Relaxed structures: F-43m TiPtGe(100) on C2/m Ga2O3(100)

2 cells of TiPtGe(100) on 2 of Ga2O3(100), with [001] along [001]; the film is strained by +2.4% and −2.2% in the plane and +0.0% along its normal. The learned potential PET-MAD placed the film on the substrate, for up to three pairs of terminations. DFT then relaxed up to 6 Å on each side of the interface, with the rest of the substrate held and the rest of the film rigid, and the same atoms of each slab alone.

The strained slab of F-43m TiPtGe(100) alone (16 Ge, 16 Pt and 16 Ti atoms), relaxed in r2SCAN+rVV10:
48
Lattice="0 5.807 0 -6.0793 0 0 0 0 36" pbc="T T F"
Pt -1.516 4.37 6.514
Ge -3.153 0.109 7.559
Ge -5.96 2.824 7.559
Ti -5.966 0.111 7.657
Ti -3.148 2.822 7.658
Pt -1.517 1.466 9.135
Pt -4.557 4.37 9.148
Ge -6.076 0.018 10.597
Ti -3.038 0.02 10.586
Ti -6.077 2.914 10.585
Ge -3.037 2.915 10.596
Pt -4.557 1.468 12.065
Pt -1.517 4.371 12.065
Ti -6.077 0.016 13.548
Ge -3.037 0.016 13.548
Ge -6.077 2.919 13.548
Ti -3.037 2.919 13.548
Pt -1.517 1.468 15.032
Pt -4.557 4.371 15.032
Ge -6.077 0.016 16.516
Ti -3.037 0.016 16.516
Ti -6.077 2.919 16.516
Ge -3.037 2.919 16.516
Pt -4.557 1.468 18
Pt -1.517 4.371 18
Ti -6.077 0.016 19.483
Ge -3.037 0.016 19.483
Ge -6.077 2.919 19.483
Ti -3.037 2.919 19.483
Pt -1.517 1.468 20.967
Pt -4.557 4.371 20.967
Ge -6.077 0.016 22.451
Ti -3.037 0.016 22.451
Ti -6.077 2.919 22.451
Ge -3.037 2.919 22.451
Pt -4.557 1.468 23.934
Pt -1.517 4.371 23.934
Ge -3.035 0.018 25.393
Ti -0.002 0.014 25.422
Ge -6.076 2.918 25.393
Ti -3.035 2.929 25.42
Pt -1.518 1.471 26.862
Pt -4.557 4.375 26.862
Ti -0.135 3.057 28.327
Ti -2.903 5.701 28.326
Ge -2.946 3 28.428
Ge -0.098 5.744 28.43
Pt -4.57 1.473 29.424
